Relaxed surfaces of CoRuSiP (Pmn21)

Miller indices refer to the conventional cell with roughly a = 3.0 Å, b = 5.4 Å, c = 6.1 Å. A slab's termination, or an adsorbate's site, needn't be the most stable one. Unless it was free, the lattice is the bulk crystal's, which may come from another functional.

A (101) slab (8 Co, 8 P, 8 Ru and 8 Si atoms), relaxed in r2SCAN with the first 16 atoms held:
32
Lattice="5.3774 0 0 0 6.7813 0 0 0 24.291" pbc="T T F"
P 3.095 1.607 6.04
P 2.283 4.998 6.04
Co 1.35 3.055 6.846
Co 4.027 6.446 6.846
Ru 1.484 0.209 7.04
Ru 3.893 3.6 7.04
Si 5.063 1.603 7.555
Si 0.314 4.993 7.555
P 3.118 0.231 8.68
P 2.26 3.621 8.68
Co 1.376 1.731 9.433
Co 4.001 5.121 9.433
Ru 3.976 2.234 9.686
Ru 1.402 5.625 9.686
Si 5.077 0.248 10.391
Si 0.3 3.638 10.391
P 2.268 2.284 11.396
P 3.109 5.674 11.396
Co 1.372 0.384 12.204
Co 4.006 3.775 12.204
Ru 3.971 0.917 12.342
Ru 1.406 4.308 12.342
Si 0.312 2.312 13.071
Si 5.066 5.703 13.071
P 2.335 0.926 14.23
P 3.042 4.316 14.23
Co 4.048 2.385 14.711
Co 1.33 5.775 14.711
Ru 1.368 2.955 15.03
Ru 4.01 6.346 15.03
Si 0.369 0.929 15.628
Si 5.008 4.32 15.628

A (101) slab (8 Co, 8 P, 8 Ru and 8 Si atoms), relaxed in r2SCAN with the first 16 atoms held:
32
Lattice="5.3774 0 0 0 6.7813 0 0 0 24.291" pbc="T T F"
Si 0.375 0.872 6.135
Si 5.002 4.263 6.135
Ru 1.371 2.903 6.738
Ru 4.007 6.294 6.738
Co 4.048 2.331 7.025
Co 1.33 5.721 7.025
P 2.329 0.869 7.554
P 3.048 4.26 7.554
Si 0.3 2.272 8.68
Si 5.077 5.663 8.68
Ru 3.976 0.868 9.385
Ru 1.402 4.259 9.385
Co 1.376 0.365 9.638
Co 4.001 3.755 9.638
P 2.26 2.255 10.391
P 3.118 5.646 10.391
Si 5.083 0.214 11.383
Si 0.294 3.605 11.383
Ru 3.968 2.192 12.075
Ru 1.41 5.583 12.075
Co 1.352 1.708 12.341
Co 4.026 5.098 12.341
P 3.07 0.231 13.062
P 2.308 3.622 13.062
Si 5.057 1.57 14.213
Si 0.32 4.961 14.213
Ru 1.475 0.179 14.721
Ru 3.902 3.569 14.721
Co 1.361 3.024 14.883
Co 4.016 6.415 14.883
P 3.096 1.568 15.718
P 2.282 4.959 15.718

A (101) slab with H2O added as an adsorbate (16 Co, 2 H, 1 O, 16 P, 16 Ru and 16 Si atoms), relaxed in r2SCAN with the first 32 atoms held:
67
Lattice="5.3774 6.7813 0 -5.3774 6.7813 0 0 0 24.291" pbc="T T F"
P -3.095 4.998 6.04
P 2.283 4.998 6.04
P -2.283 8.389 6.04
P 3.095 8.389 6.04
Co 1.35 3.055 6.846
Co -1.35 6.446 6.846
Co 4.027 6.446 6.846
Co 1.35 9.837 6.846
Ru -1.484 3.6 7.04
Ru -3.893 6.991 7.04
Ru 1.484 6.991 7.04
Ru -1.484 10.381 7.04
Si -0.314 1.603 7.555
Si 0.314 4.993 7.555
Si -0.314 8.384 7.555
Si 0.314 11.775 7.555
P 2.26 3.621 8.68
P -2.26 7.012 8.68
P 3.118 7.012 8.68
P 2.26 10.403 8.68
Co -1.376 5.121 9.433
Co 4.001 5.121 9.433
Co -4.001 8.512 9.433
Co 1.376 8.512 9.433
Ru -1.402 2.234 9.686
Ru -3.976 5.625 9.686
Ru 1.402 5.625 9.686
Ru -1.402 9.016 9.686
Si 0.3 3.638 10.391
Si -0.3 7.029 10.391
Si 5.077 7.029 10.391
Si 0.3 10.42 10.391
P -2.268 5.673 11.396
P 3.111 5.675 11.399
P -3.11 9.064 11.396
P 2.27 9.062 11.399
Co -1.369 3.771 12.205
Co -4.005 7.166 12.205
Co 1.371 7.161 12.214
Co -1.369 10.556 12.204
Ru 1.409 4.306 12.333
Ru -1.408 7.699 12.343
Ru 3.974 7.698 12.345
Ru 1.409 11.089 12.337
Si 0.314 2.313 13.078
Si -0.31 5.701 13.062
Si 0.308 9.093 13.064
Si -0.308 12.484 13.077
P -2.326 4.323 14.236
P 3.05 4.308 14.224
P -3.042 7.716 14.236
P 2.331 7.705 14.253
Co -1.333 2.389 14.722
Co -4.043 5.784 14.713
Co 1.341 5.761 14.682
Co -1.315 9.164 14.732
Ru 1.368 2.958 15.04
Ru 4.013 6.342 15.044
Ru -1.365 6.352 15.015
Ru 1.371 9.749 15.004
Si 0.368 0.935 15.636
Si -0.356 4.343 15.639
Si -0.367 11.096 15.643
Si 0.374 7.707 15.668
H 1.516 6.517 17.402
O 1.13 7.412 17.484
H 1.887 8.023 17.534

A (101) slab with H2O added as an adsorbate (16 Co, 2 H, 1 O, 16 P, 16 Ru and 16 Si atoms), relaxed in r2SCAN with the first 32 atoms held:
67
Lattice="5.3774 6.7813 0 -5.3774 6.7813 0 0 0 24.291" pbc="T T F"
Si 0.375 0.872 6.135
Si -0.375 4.263 6.135
Si 0.375 7.653 6.135
Si -0.375 11.044 6.135
Ru 1.371 2.903 6.738
Ru -1.371 6.294 6.738
Ru 4.007 6.294 6.738
Ru 1.371 9.684 6.738
Co -1.33 2.331 7.025
Co -4.048 5.721 7.025
Co 1.33 5.721 7.025
Co -1.33 9.112 7.025
P -2.329 4.26 7.554
P 3.048 4.26 7.554
P -3.048 7.65 7.554
P 2.329 7.65 7.554
Si 0.3 2.272 8.68
Si -0.3 5.663 8.68
Si 0.3 9.054 8.68
Si -0.3 12.444 8.68
Ru 1.402 4.259 9.385
Ru -1.402 7.65 9.385
Ru 3.976 7.65 9.385
Ru 1.402 11.04 9.385
Co -1.376 3.755 9.638
Co -4.001 7.146 9.638
Co 1.376 7.146 9.638
Co -1.376 10.537 9.638
P -2.26 5.646 10.391
P 3.118 5.646 10.391
P -3.118 9.037 10.391
P 2.26 9.037 10.391
Si 0.296 3.602 11.38
Si -0.302 6.999 11.387
Si 5.093 6.997 11.38
Si 0.291 10.388 11.387
Ru -1.41 2.187 12.066
Ru -3.96 5.586 12.082
Ru 1.407 5.589 12.067
Ru -1.411 8.97 12.092
Co -1.351 5.085 12.32
Co 4.024 5.102 12.336
Co 1.348 8.499 12.341
Co 1.351 1.715 12.35
P 2.301 3.632 13.05
P -2.255 6.981 13.132
P 3.074 7.015 13.053
P 2.314 10.407 13.052
Si -0.326 1.566 14.205
Si 0.295 4.993 14.192
Si -0.339 8.364 14.233
Si 0.309 11.752 14.201
Ru -1.481 3.572 14.71
Ru -3.9 6.967 14.749
Ru 1.478 6.983 14.699
Ru -1.495 10.372 14.713
Co 1.329 3.038 14.86
Co 4.013 6.42 14.883
Co 1.352 9.805 14.871
Co -1.344 6.461 15.061
P -3.144 4.933 15.707
P 2.266 4.984 15.722
P 3.088 8.355 15.72
P -2.372 8.454 15.725
H 0.262 6.1 17.12
O -0.701 6.221 17.135
H -1.053 5.369 17.426

A (101) slab with NH3 added as an adsorbate (16 Co, 3 H, 1 N, 16 P, 16 Ru and 16 Si atoms), relaxed in r2SCAN with the first 32 atoms held:
68
Lattice="5.3774 6.7813 0 -5.3774 6.7813 0 0 0 24.291" pbc="T T F"
P -3.095 4.998 6.04
P 2.283 4.998 6.04
P -2.283 8.389 6.04
P 3.095 8.389 6.04
Co 1.35 3.055 6.846
Co -1.35 6.446 6.846
Co 4.027 6.446 6.846
Co 1.35 9.837 6.846
Ru -1.484 3.6 7.04
Ru -3.893 6.991 7.04
Ru 1.484 6.991 7.04
Ru -1.484 10.381 7.04
Si -0.314 1.603 7.555
Si 0.314 4.993 7.555
Si -0.314 8.384 7.555
Si 0.314 11.775 7.555
P 2.26 3.621 8.68
P -2.26 7.012 8.68
P 3.118 7.012 8.68
P 2.26 10.403 8.68
Co -1.376 5.121 9.433
Co 4.001 5.121 9.433
Co -4.001 8.512 9.433
Co 1.376 8.512 9.433
Ru -1.402 2.234 9.686
Ru -3.976 5.625 9.686
Ru 1.402 5.625 9.686
Ru -1.402 9.016 9.686
Si 0.3 3.638 10.391
Si -0.3 7.029 10.391
Si 5.077 7.029 10.391
Si 0.3 10.42 10.391
P -2.271 5.671 11.4
P 3.11 5.674 11.395
P -3.108 9.063 11.394
P 2.266 9.066 11.4
Co -1.371 3.771 12.217
Co -4.008 7.162 12.2
Co 1.368 7.163 12.205
Co -1.371 10.559 12.203
Ru 1.409 4.308 12.341
Ru -1.409 7.699 12.338
Ru 3.967 7.697 12.332
Ru 1.405 11.088 12.345
Si 0.31 2.31 13.056
Si -0.306 5.702 13.06
Si 0.308 9.095 13.08
Si -0.313 12.486 13.078
P 3.047 4.332 14.234
P -3.057 7.72 14.232
P 2.329 7.7 14.225
P -2.329 4.32 14.267
Co -1.34 2.377 14.674
Co -4.043 5.783 14.719
Co 1.313 5.775 14.733
Co -1.334 9.181 14.717
Ru 1.37 2.965 15.003
Ru -1.375 6.37 14.986
Ru 4.015 6.355 15.042
Ru 1.366 9.733 15.045
Si 0.368 7.702 15.646
Si -0.366 11.112 15.637
Si 0.359 0.963 15.652
Si -0.375 4.311 15.678
H -2.027 4.148 17.493
N -1.007 4.117 17.53
H -0.722 3.216 17.909
H -0.677 4.87 18.129

A (101) slab with NH3 added as an adsorbate (16 Co, 3 H, 1 N, 16 P, 16 Ru and 16 Si atoms), relaxed in r2SCAN with the first 32 atoms held:
68
Lattice="5.3774 6.7813 0 -5.3774 6.7813 0 0 0 24.291" pbc="T T F"
Si 0.375 0.872 6.135
Si -0.375 4.263 6.135
Si 0.375 7.653 6.135
Si -0.375 11.044 6.135
Ru 1.371 2.903 6.738
Ru -1.371 6.294 6.738
Ru 4.007 6.294 6.738
Ru 1.371 9.684 6.738
Co -1.33 2.331 7.025
Co -4.048 5.721 7.025
Co 1.33 5.721 7.025
Co -1.33 9.112 7.025
P -2.329 4.26 7.554
P 3.048 4.26 7.554
P -3.048 7.65 7.554
P 2.329 7.65 7.554
Si 0.3 2.272 8.68
Si -0.3 5.663 8.68
Si 0.3 9.054 8.68
Si -0.3 12.444 8.68
Ru 1.402 4.259 9.385
Ru -1.402 7.65 9.385
Ru 3.976 7.65 9.385
Ru 1.402 11.04 9.385
Co -1.376 3.755 9.638
Co -4.001 7.146 9.638
Co 1.376 7.146 9.638
Co -1.376 10.537 9.638
P -2.26 5.646 10.391
P 3.118 5.646 10.391
P -3.118 9.037 10.391
P 2.26 9.037 10.391
Si 0.285 3.606 11.38
Si -0.295 6.992 11.379
Si 5.084 6.997 11.386
Si 0.3 10.39 11.384
Ru -1.418 2.196 12.084
Ru -3.967 5.578 12.089
Ru 1.41 5.576 12.069
Ru -1.408 8.979 12.066
Co 1.353 1.71 12.334
Co -1.351 5.105 12.349
Co 4.029 5.107 12.339
Co 1.349 8.478 12.328
P -2.303 7.022 13.046
P 2.306 3.622 13.054
P 3.066 7.013 13.056
P 2.26 10.376 13.127
Si -0.31 1.572 14.201
Si 0.326 4.947 14.206
Si -0.293 8.373 14.189
Si 0.345 11.743 14.229
Ru -1.481 3.569 14.743
Ru 1.482 6.948 14.708
Ru -3.883 6.976 14.708
Ru -1.477 10.362 14.698
Co -1.324 6.421 14.849
Co 1.362 3.024 14.882
Co 4.03 6.406 14.873
Co 1.329 9.822 15.085
P 2.289 4.956 15.718
P -2.982 5.072 15.739
P 3.148 8.321 15.709
P -2.272 8.365 15.718
N 0.72 9.668 17.055
H 0.183 8.82 17.221
H 0.131 10.454 17.314
H 1.524 9.663 17.674
